Relaxed point defects in C4H10ONBr (P21/c)

Each is one defect in a periodic cell, named by the atoms that it adds and removes. Nearby atoms may have rearranged, and its site needn't be the most stable one. Unless it was free, the lattice is the bulk crystal's, which may come from another functional.

One O vacancy (Br8C32H80N8O7), loosely relaxed in r2SCAN+rVV10:
135
Lattice="-4.2146 0 -9.8626 6.0373 -10.2091 -0.0231 -6.0373 -10.2091 0.0231" pbc="T T T"
H -8.747 -10.328 -9.774
H -2.834 -18.133 -9.637
H -2.603 -11.101 -9.622
O -2.728 -9.055 -9.584
Br -2.846 -14.021 -9.188
H -2.723 -7.037 -9.232
Br -2.835 -3.849 -9.175
C -2.512 -10.29 -8.896
C -8.49 -9.946 -8.779
C -8.529 -8.397 -8.689
C -2.574 -7.963 -8.673
H -5.073 -14.548 -8.597
H -5.081 -4.319 -8.601
H -6.767 -14.487 -8.456
H -0.736 -14.448 -8.486
H -7.493 -10.322 -8.536
H -1.495 -10.308 -8.475
H -7.539 -8 -8.458
H -1.555 -7.971 -8.26
H -4.545 -10.542 -8.226
H 1.571 -10.543 -8.227
H -4.492 -18.141 -7.982
H -5.911 -12.365 -7.962
H 0.141 -12.338 -7.976
H -4.614 -7.971 -7.985
N -5.864 -14.463 -7.926
N -5.872 -4.226 -7.931
C -3.538 -10.493 -7.805
C 2.571 -10.443 -7.8
C -3.483 -18.292 -7.59
C -3.605 -8.033 -7.57
H -6.042 -6.282 -7.555
H 0.024 -6.31 -7.562
H -3.194 -1.162 -7.277
C -5.757 -13.152 -7.219
C 0.287 -13.131 -7.238
H -3.336 -11.399 -7.232
C -5.81 -15.609 -6.972
C -5.831 -5.377 -6.983
H -3.213 -17.458 -6.942
N -3.501 -9.341 -6.859
H -4.743 -13.087 -6.817
H 1.302 -13.076 -6.836
N 2.517 -9.336 -6.801
H -3.461 -7.243 -6.829
H -4.797 -15.655 -6.565
H -4.819 -5.428 -6.574
H -1.755 -13.058 -6.53
H -1.761 -2.882 -6.53
H -1.827 -15.394 -6.315
H -2.606 -9.361 -6.316
H -1.808 -5.217 -6.305
H -2.671 -19.584 -6.177
H -4.299 -9.427 -6.195
H 1.66 -9.388 -6.214
C -6.775 -13.076 -6.104
C -0.733 -13.052 -6.124
C -0.807 -15.386 -5.903
C -0.788 -5.198 -5.894
H -6.622 -12.147 -5.551
H -0.575 -12.128 -5.565
Br -6.516 -8.937 -5.585
Br -0.51 -8.936 -5.603
H -0.714 -16.198 -5.179
O -0.574 -14.15 -5.222
H -0.69 -6.004 -5.163
O -0.567 -3.957 -5.218
H -3.508 -14.415 -4.682
H -3.525 -4.175 -4.652
O -3.637 -16.461 -4.639
O -3.64 -6.222 -4.647
H 2.4 -8.27 -4.317
H -3.624 -8.246 -4.334
Br 2.267 -11.484 -4.216
Br -3.766 -11.448 -4.204
C -3.408 -15.225 -3.957
C -3.419 -4.997 -3.941
C -3.466 -7.33 -3.764
C 2.562 -7.347 -3.759
H -6.022 -10.989 -3.663
H 0.047 -11.015 -3.658
H -2.385 -15.21 -3.551
H -1.647 -11.061 -3.53
H -2.395 -4.983 -3.537
H -1.675 -0.866 -3.528
H -2.44 -7.327 -3.366
H -2.45 -17.553 -3.337
H 0.595 -14.992 -3.257
H 0.607 -4.774 -3.279
H -0.809 -13.184 -3
N -0.75 -11.087 -2.992
H -5.495 -7.339 -3.037
H 0.533 -7.323 -3.037
H -0.776 -2.973 -3.02
N -0.766 -0.875 -3.005
C 1.609 -15.033 -2.853
C 1.62 -4.816 -2.873
H -0.927 -19.233 -2.642
H -0.88 -9.024 -2.641
C -4.478 -7.279 -2.642
C 1.549 -7.271 -2.638
H -4.213 -14.117 -2.28
H 1.807 -14.135 -2.267
C -0.656 -12.388 -2.267
C -0.631 -2.176 -2.286
C -0.719 -20.137 -2.067
C -0.691 -9.927 -2.058
N 1.674 -16.199 -1.924
H 0.354 -12.454 -1.854
H -4.312 -8.091 -1.931
H 1.698 -8.064 -1.901
N 1.675 -5.966 -1.925
H 0.386 -2.219 -1.888
H -5.736 -9.886 -1.653
H 3.369 -12.465 -1.582
H -2.704 -12.426 -1.567
H 0.318 -9.891 -1.641
H -2.732 -10.085 -1.391
H 3.292 -10.126 -1.39
H -3.457 -5.977 -1.375
H 2.579 -5.954 -1.399
H 0.893 -16.126 -1.24
C -1.684 -12.437 -1.16
H 0.895 -5.872 -1.244
C -1.642 -2.251 -1.165
C -1.716 -10.104 -0.963
C 4.314 -10.131 -0.979
Br -1.345 -16.645 -0.671
Br -1.363 -6.38 -0.687
H -1.538 -13.354 -0.587
H -1.471 -3.17 -0.601
O 4.552 -11.359 -0.287
O -1.518 -11.334 -0.263
H 4.398 -9.314 -0.258
H -1.615 -9.287 -0.245

Se in place of one Br atom (Br7C32H80N8O8Se, charge -1), loosely relaxed in r2SCAN+rVV10:
136
Lattice="-4.2146 0 -9.8626 6.0373 -10.2091 -0.0231 -6.0373 -10.2091 0.0231" pbc="T T T"
H -2.557 -11.162 -9.567
H -8.664 -11.128 -9.603
O -8.803 -9.08 -9.576
O -2.708 -9.106 -9.562
H -2.777 -17.257 -9.261
Se -2.898 -14.124 -9.197
H -2.733 -7.081 -9.238
Br -2.871 -3.826 -9.202
C -8.574 -10.311 -8.883
C -2.472 -10.33 -8.862
C -2.612 -18.183 -8.703
C -2.567 -7.997 -8.668
H -5.345 -4.429 -8.714
H -6.608 -14.453 -8.572
H -1.025 -14.488 -8.453
H -4.838 -14.413 -8.534
H -7.556 -10.32 -8.467
H -1.451 -10.324 -8.447
H -7.627 -7.971 -8.277
H -1.545 -7.981 -8.263
H -4.496 -10.592 -8.184
H 1.473 -10.56 -8.247
H 0.002 -12.415 -8.065
H -4.645 -18.203 -8.003
N -0.008 -14.505 -7.99
N -5.779 -14.398 -7.952
H -4.604 -8.024 -7.965
H -5.947 -12.312 -7.931
C -3.489 -10.53 -7.765
C 2.481 -10.506 -7.832
H 0.126 -6.246 -7.676
C -3.633 -18.254 -7.592
C -3.591 -8.067 -7.558
H -6.198 -6.339 -7.539
C 0.206 -13.195 -7.326
C -5.786 -13.113 -7.206
H -3.278 -11.432 -7.19
H -3.35 -1.198 -7.23
C -5.757 -15.567 -7.038
H 1.251 -13.139 -7.01
C -5.926 -5.422 -7.012
H -3.491 -17.454 -6.862
N 2.525 -9.348 -6.894
H -4.791 -13.006 -6.765
N -3.464 -9.365 -6.828
H -3.456 -7.269 -6.824
H -4.884 -5.489 -6.689
H -4.758 -15.605 -6.597
H -1.812 -2.945 -6.589
H -1.776 -13.087 -6.482
H -1.782 -5.272 -6.446
H -2.611 -19.572 -6.34
H -2.57 -9.366 -6.287
H -1.854 -15.405 -6.2
H -4.256 -9.455 -6.162
H 1.738 -9.433 -6.22
C -6.841 -13.11 -6.127
C -0.73 -13.075 -6.143
C -0.778 -5.238 -5.993
C -0.809 -15.401 -5.861
Br -6.529 -9.015 -5.653
H -0.525 -12.14 -5.617
Br -0.475 -8.958 -5.569
H -6.752 -12.196 -5.537
H -0.678 -6.064 -5.286
O -0.624 -4.012 -5.266
O -0.517 -14.151 -5.222
H -0.66 -16.191 -5.122
H -3.578 -4.382 -4.964
O -3.639 -16.488 -4.673
H -3.494 -14.445 -4.722
O -3.875 -6.373 -4.61
H 2.397 -8.297 -4.351
Br 2.311 -11.438 -4.267
Br -3.736 -11.509 -4.202
C -3.44 -5.093 -4.146
C -3.406 -15.252 -3.991
H -4.103 -8.303 -3.989
H -2.369 -5.135 -3.896
C 2.555 -7.374 -3.79
H -5.972 -10.995 -3.678
H -2.387 -15.244 -3.576
H 0.078 -11.032 -3.625
C -3.727 -7.359 -3.584
H -1.61 -11.135 -3.51
H -1.625 -0.832 -3.548
H -2.463 -17.58 -3.357
H -2.658 -7.47 -3.34
H 0.604 -4.775 -3.337
H 0.74 -14.786 -3.217
H 0.517 -7.358 -3.091
C 1.8 -14.861 -2.966
N -6.757 -11.063 -2.999
N -0.718 -11.124 -2.963
H -0.783 -2.95 -3.018
H -0.707 -13.218 -2.937
C 1.611 -4.838 -2.917
H -0.851 -19.206 -2.683
C 1.529 -7.294 -2.683
H 0.446 -17.15 -2.565
H 2.145 -13.895 -2.592
H -0.931 -9.061 -2.643
H -4.213 -14.145 -2.318
C -4.519 -6.995 -2.342
C -0.611 -2.151 -2.292
C -0.578 -12.407 -2.216
C -6.687 -9.894 -2.072
C -0.72 -9.949 -2.044
N 1.649 -5.988 -1.977
H 1.675 -8.081 -1.939
N -4.098 -5.653 -1.859
H 0.41 -2.22 -1.906
H 0.43 -12.446 -1.791
H -5.672 -9.849 -1.67
H 0.275 -9.866 -1.602
H -3.1 -5.729 -1.56
H -2.625 -12.567 -1.501
H 3.392 -12.419 -1.545
H -4.343 -7.719 -1.543
H -2.77 -10.188 -1.416
H 3.352 -10.073 -1.415
H 2.557 -5.99 -1.434
H 0.859 -5.904 -1.303
C -1.609 -2.201 -1.157
C -1.602 -12.489 -1.107
H 1.462 -15.452 -0.965
C -1.764 -10.151 -0.97
C 4.375 -10.074 -1.01
Br -1.546 -16.665 -0.676
Br -1.231 -6.528 -0.649
H -1.432 -3.107 -0.576
H -1.363 -13.372 -0.512
O 4.614 -11.297 -0.305
H -1.72 -9.316 -0.269
H 4.468 -9.248 -0.302
O -1.511 -11.352 -0.241

Se in place of one Br atom (Br7C32H80N8O8Se, charge +1), loosely relaxed in r2SCAN+rVV10:
136
Lattice="-4.2146 0 -9.8626 6.0373 -10.2091 -0.0231 -6.0373 -10.2091 0.0231" pbc="T T T"
H -2.941 -10.995 -9.857
O -8.597 -8.964 -9.755
O -3.099 -8.966 -9.654
Se -3.329 -14.57 -9.422
H -2.598 -17.191 -9.23
C -8.253 -10.237 -9.194
H -3.139 -6.975 -9.18
C -2.781 -10.243 -9.085
Br -2.446 -3.764 -9.144
H -5.909 -3.942 -8.853
H -7.212 -10.21 -8.843
H -1.73 -10.248 -8.78
C -8.453 -7.957 -8.75
C -2.886 -7.925 -8.7
H 1.861 -10.74 -8.482
H -7.422 -7.974 -8.365
H -1.829 -7.911 -8.388
H -4.719 -10.608 -8.217
H -4.454 -3.473 -8.195
C -9.194 -10.608 -8.071
H -4.434 -18.363 -8.022
H -6.574 -14.356 -8.046
H -4.901 -14.086 -8.028
N -5.43 -3.763 -7.951
O -0.093 -11.777 -7.908
C -3.675 -10.55 -7.905
H -4.873 -5.767 -7.856
H -1.269 -15.946 -7.826
H -4.847 -8.093 -7.811
C -3.405 -18.393 -7.654
H -2.839 -1.321 -7.602
H -5.399 -16.343 -7.478
C -3.796 -8.123 -7.508
N -5.745 -14.276 -7.414
H -3.369 -11.485 -7.424
H -0.196 -11.001 -7.294
C -0.128 -12.931 -7.181
C -5.377 -5.059 -7.202
N -3.181 -19.741 -7.064
O -1.442 -13.366 -7.043
H -6.263 -12.271 -7.039
H -3.279 -17.656 -6.854
C -0.753 -15.692 -6.895
N -3.565 -9.461 -6.89
C -5.502 -15.569 -6.717
H -3.627 -7.366 -6.736
C -6.002 -13.164 -6.462
H -8.298 -9.506 -6.526
H -2.609 -9.486 -6.472
H 2.136 -9.757 -6.377
H -1.547 -5.804 -6.39
H -0.739 -16.58 -6.252
H -4.764 -4.894 -6.315
H -4.568 -15.481 -6.156
C -1.513 -14.563 -6.232
H 0.384 -12.848 -6.207
H -2.027 -3.495 -6.163
H -2.57 -14.793 -6.139
H -4.263 -9.616 -6.137
Br -0.382 -9.239 -6.089
H -5.085 -12.97 -5.896
C -0.62 -5.65 -5.819
C -1.103 -3.368 -5.579
Br -6.504 -9.017 -5.519
H -1.103 -14.332 -5.237
H -0.418 -6.557 -5.246
O -0.801 -4.581 -4.891
O -3.376 -6.153 -4.8
H -1.289 -2.605 -4.827
H -2.66 -8.067 -4.668
H -3.896 -4.173 -4.599
Br 2.284 -11.519 -4.535
O -3.093 -16.126 -4.142
H -3.089 -14.071 -4.139
Br -3.759 -11.34 -4.105
H 0.138 -11.181 -3.966
C -2.923 -7.245 -3.999
C -3.642 -5.024 -3.964
H 2.964 -7.934 -3.855
H -1.561 -11.156 -3.744
H -1.508 -0.73 -3.654
H 0.348 -15.801 -3.57
H -4.898 -8.005 -3.59
C -3.186 -14.889 -3.424
H -5.882 -11.112 -3.387
H -2.02 -6.941 -3.445
H -2.733 -4.76 -3.407
H 0.694 -4.568 -3.45
N -0.633 -11.158 -3.262
C -3.172 -17.228 -3.241
H 0.713 -7.133 -3.202
H -0.676 -9.073 -3.147
C 1.267 -15.539 -3.035
H -0.747 -13.242 -3.027
C -4.007 -7.685 -3.042
N -6.804 -11.01 -2.908
H -1.013 -19.14 -2.722
C -4.511 -14.76 -2.718
H -2.36 -14.833 -2.696
H -1.348 -2.822 -2.573
H -2.329 -17.175 -2.53
C -0.493 -9.907 -2.464
C 1.552 -7.016 -2.509
C -0.535 -12.371 -2.4
H -3.676 -8.483 -2.376
H 1.092 -14.712 -2.343
N -4.377 -6.515 -2.192
C -0.799 -19.99 -2.073
H -4.548 -13.851 -2.116
H 0.539 -9.869 -2.106
H 0.496 -12.434 -2.037
C -1.093 -1.926 -2.002
H 2.88 -11.639 -1.801
H 1.509 -7.806 -1.754
N 1.354 -5.71 -1.818
H -2.501 -9.943 -1.688
H 0.887 -16.958 -1.575
H -2.546 -12.268 -1.608
H -5.84 -9.661 -1.617
H -3.552 -6.253 -1.595
H 0.381 -5.691 -1.412
H -0.202 -2.12 -1.394
C -1.47 -9.927 -1.31
C -1.508 -12.267 -1.245
C 3.799 -11.554 -1.213
H 3.301 -9.422 -1.139
C 4.176 -10.067 -1.025
H 1.987 -5.577 -1.011
H -1.321 -9.042 -0.686
Br -1.587 -5.892 -0.664
H -1.358 -13.107 -0.567
O -1.254 -11.079 -0.497
Br -0.904 -15.926 -0.384
H 3.657 -12.072 -0.267
H -4.111 -10.983 -0.127
H 4.589 -9.879 -0.032

Se in place of one Br atom (Br7C32H80N8O8Se, atomic moments summing to 0.6 μB), loosely relaxed in r2SCAN+rVV10:
136
Lattice="-4.2146 0 -9.8626 6.0373 -10.2091 -0.0231 -6.0373 -10.2091 0.0231" pbc="T T T"
H -8.733 -11.155 -9.568
H -2.522 -11.153 -9.642
O -8.82 -9.103 -9.552
O -2.639 -9.104 -9.604
H -2.741 -17.29 -9.27
H -2.639 -7.081 -9.272
Se -2.943 -14.045 -9.174
Br -2.884 -3.908 -9.13
C -8.611 -10.336 -8.856
C -2.443 -10.34 -8.913
C -2.596 -18.206 -8.693
C -2.503 -8.003 -8.705
H -5.239 -4.452 -8.706
H -0.886 -14.586 -8.488
H -5.085 -14.284 -8.494
H -7.583 -10.36 -8.464
H -1.433 -10.355 -8.474
H -6.803 -14.394 -8.385
H -4.488 -10.588 -8.281
H -7.607 -8.018 -8.275
H -1.494 -8.012 -8.266
H 1.445 -10.552 -8.176
H -0.004 -12.448 -8.091
H -4.557 -8.01 -8.064
H -4.622 -18.184 -7.972
N -5.977 -4.34 -7.985
N -5.914 -14.313 -7.841
H -6.165 -12.233 -7.786
C -3.49 -10.534 -7.839
C 2.462 -10.506 -7.78
C -3.607 -18.244 -7.571
C -3.558 -8.069 -7.624
H 0.155 -6.174 -7.578
H -6.098 -6.386 -7.54
C 0.202 -13.22 -7.345
H -3.302 -11.435 -7.252
H -3.367 -1.191 -7.168
C -5.927 -13.033 -7.08
H 1.245 -13.141 -7.025
C -5.856 -5.461 -7.013
C -5.744 -15.49 -6.943
N -3.465 -9.373 -6.903
N 2.539 -9.332 -6.863
H -3.431 -7.274 -6.886
H -3.448 -17.44 -6.849
H -4.922 -12.883 -6.676
H -4.815 -5.493 -6.685
H -4.718 -15.466 -6.569
H -1.783 -13.154 -6.49
H -1.915 -3.011 -6.368
H -2.594 -19.562 -6.314
H -4.275 -9.455 -6.253
H -2.581 -9.388 -6.342
H -1.8 -15.488 -6.201
C -0.731 -13.122 -6.163
H 1.75 -9.399 -6.185
H -1.729 -5.339 -6.22
C -0.893 -2.9 -5.976
C -0.751 -15.451 -5.872
C -0.703 -5.231 -5.836
Br -6.504 -9.006 -5.663
H -0.549 -12.18 -5.639
Br -0.473 -8.953 -5.605
H -6.878 -12.193 -5.365
O -0.502 -14.189 -5.243
H -0.584 -16.235 -5.131
H -0.502 -6.048 -5.139
O -0.59 -4.001 -5.112
H -3.676 -4.255 -4.899
H -3.555 -14.44 -4.725
O -3.775 -6.296 -4.743
O -3.617 -16.488 -4.634
Br -3.757 -11.492 -4.268
H -3.762 -8.298 -4.315
H 2.521 -8.288 -4.266
Br 2.27 -11.437 -4.192
C -3.501 -5.025 -4.144
C -3.404 -15.23 -3.985
C -3.541 -7.351 -3.811
H -2.448 -4.983 -3.83
H -5.975 -11.012 -3.67
C 2.655 -7.344 -3.734
H -2.368 -15.174 -3.619
H 0.028 -11.002 -3.638
H -1.663 -11.03 -3.535
H -2.483 -7.344 -3.506
H -1.631 -0.842 -3.519
H -2.345 -17.497 -3.345
H 0.574 -14.947 -3.306
H 0.626 -4.818 -3.239
C 1.621 -14.979 -2.994
H -0.877 -13.169 -3.024
N -6.756 -11.071 -2.983
N -0.777 -11.074 -2.983
H 0.647 -7.374 -2.954
H -0.771 -2.965 -2.975
C -4.382 -15.039 -2.853
H -5.507 -7.281 -2.925
H -0.821 -19.215 -2.687
H -0.891 -9.013 -2.6
C 1.672 -7.28 -2.588
C -4.458 -7.219 -2.621
H 1.878 -14.043 -2.491
H -4.178 -14.115 -2.307
C -0.714 -12.388 -2.276
C -0.606 -2.153 -2.262
C -6.666 -9.899 -2.066
C -0.713 -9.926 -2.03
N -4.28 -5.88 -1.985
H 0.288 -12.487 -1.85
H -4.252 -7.974 -1.857
N 1.775 -5.955 -1.904
H 0.411 -2.211 -1.867
H 1.865 -8.055 -1.84
H -5.649 -9.864 -1.669
H -2.769 -12.385 -1.599
H 0.294 -9.902 -1.607
H 3.396 -12.384 -1.549
H -3.336 -5.852 -1.519
H -2.765 -10.057 -1.368
H 3.376 -10.026 -1.397
H 2.689 -5.894 -1.401
H 1.019 -15.965 -1.282
C -1.753 -12.432 -1.18
H 1.009 -5.864 -1.208
C -1.613 -2.182 -1.136
C 4.401 -10.046 -0.997
C -1.75 -10.101 -0.943
Br -1.314 -6.384 -0.786
Br -1.234 -16.399 -0.657
H -1.632 -13.363 -0.624
H -1.458 -3.091 -0.553
O -1.57 -11.346 -0.269
O 4.607 -11.272 -0.291
H 4.521 -9.223 -0.288
H -1.644 -9.297 -0.212

Se in place of one Br atom (Br7C32H80N8O8Se, charge +2, atomic moments summing to 0.7 μB), loosely relaxed in r2SCAN+rVV10:
136
Lattice="-4.2146 0 -9.8626 6.0373 -10.2091 -0.0231 -6.0373 -10.2091 0.0231" pbc="T T T"
H -2.816 -11.265 -9.775
O -2.753 -9.231 -9.729
H -8.732 -10.939 -9.571
Se -3.279 -14.434 -9.548
O -8.792 -8.891 -9.408
H -2.596 -7.216 -9.409
Br -2.512 -4.107 -9.244
H -2.594 -17.118 -8.969
C -2.642 -10.475 -9.035
C -8.578 -10.174 -8.805
C -2.516 -8.141 -8.834
H -5.885 -4.552 -8.741
H -1.623 -10.582 -8.632
C -2.509 -18.081 -8.461
H -7.537 -10.236 -8.453
H -1.505 -8.219 -8.404
H -4.687 -10.552 -8.333
H -4.558 -8.022 -8.171
H -6.634 -14.159 -8.139
H -5.046 -13.608 -8.108
H 0.647 -12.511 -8.122
H 1.495 -10.419 -8.065
H -7.52 -7.963 -8.051
H -4.382 -4.494 -8.108
C -3.672 -10.576 -7.928
N -5.39 -4.391 -7.844
H -4.54 -18.09 -7.7
H -1.696 -13.159 -7.706
C 2.529 -10.408 -7.712
C -3.557 -8.122 -7.739
N -5.837 -13.895 -7.505
H -5.15 -15.882 -7.381
H -5.781 -6.409 -7.424
C -3.513 -18.178 -7.33
H -1.895 -15.451 -7.337
C 0.426 -13.226 -7.326
H -6.661 -11.975 -7.294
H -3.536 -11.484 -7.331
H -3.295 -1.138 -7.17
N -3.52 -9.419 -7.002
H -3.38 -7.314 -7.022
C -5.832 -5.457 -6.895
C -0.999 -13.077 -6.846
C -5.413 -15.077 -6.695
N 2.635 -9.308 -6.712
H -3.337 -17.428 -6.553
C -6.308 -12.775 -6.638
C -1.207 -15.385 -6.47
H 1.125 -13.076 -6.497
H -2.608 -9.494 -6.492
H -1.141 -12.102 -6.37
H -1.393 -5.581 -6.437
H -2.236 -3.408 -6.366
H -4.293 -9.44 -6.304
H -2.488 -19.573 -6.185
H -4.533 -14.784 -6.112
H -5.455 -12.422 -6.051
H -5.13 -5.483 -6.061
H 1.864 -9.427 -6.025
O -1.328 -14.084 -5.896
Br -0.464 -9.209 -5.849
C -0.528 -5.274 -5.832
C -1.371 -3.089 -5.764
H -1.514 -16.113 -5.718
Br -6.436 -8.945 -5.556
H -0.245 -6.122 -5.203
H -1.702 -2.309 -5.077
O -0.903 -4.189 -4.984
O -3.33 -5.982 -4.883
H -2.591 -7.889 -4.816
H -3.935 -4.035 -4.634
Br -3.819 -11.399 -4.304
H -2.888 -14.448 -4.225
O -2.954 -16.492 -4.108
C -2.872 -7.097 -4.121
Br 2.234 -11.232 -3.962
C -3.649 -4.891 -4.019
H 0.347 -15.735 -3.651
H -1.723 -11.035 -3.662
H -0.027 -11.045 -3.731
H 3.074 -8.283 -3.7
H -4.84 -7.907 -3.741
H 0.793 -4.796 -3.715
H -6.003 -10.928 -3.6
C -3.095 -15.217 -3.478
H -1.975 -6.81 -3.549
H 0.763 -7.455 -3.405
H -2.754 -4.606 -3.446
H -1.645 -0.72 -3.364
H -1.001 -13.196 -3.163
C -3.953 -7.589 -3.185
C 2.9 -7.333 -3.186
C 1.262 -15.472 -3.109
N -0.848 -11.108 -3.093
N -6.746 -10.995 -2.874
C 1.555 -4.822 -2.936
H -0.776 -2.891 -2.934
H -2.345 -15.135 -2.671
H -0.908 -9.053 -2.691
C 1.503 -7.294 -2.614
H -0.724 -19.15 -2.495
H -3.602 -8.405 -2.549
H -2.391 -17.434 -2.353
H 1.067 -14.655 -2.413
C -0.835 -12.426 -2.403
H -4.539 -14.112 -2.329
N -4.352 -6.458 -2.294
C -0.606 -2.099 -2.198
C -0.76 -9.977 -2.126
H 0.161 -12.549 -1.962
N 1.241 -5.952 -2.01
C -6.588 -9.866 -1.914
H -2.896 -12.304 -1.788
H 1.371 -8.049 -1.835
H 0.413 -2.172 -1.808
H 0.929 -16.95 -1.682
H 0.25 -9.988 -1.71
H -3.523 -6.223 -1.686
H 0.243 -5.911 -1.687
H 3.401 -12.314 -1.482
H -5.558 -9.884 -1.548
H -2.811 -10.042 -1.437
C -1.903 -12.442 -1.331
H 3.463 -9.935 -1.199
H 1.778 -5.794 -1.138
C -1.608 -2.153 -1.067
C -1.792 -10.132 -1.03
H -1.904 -13.386 -0.788
C 4.495 -10.026 -0.826
Br -1.635 -6.273 -0.585
H -1.469 -3.092 -0.523
O -1.665 -11.402 -0.382
Br -0.796 -15.866 -0.27
H -1.646 -9.349 -0.282
O 4.658 -11.29 -0.172
H 4.671 -9.255 -0.069
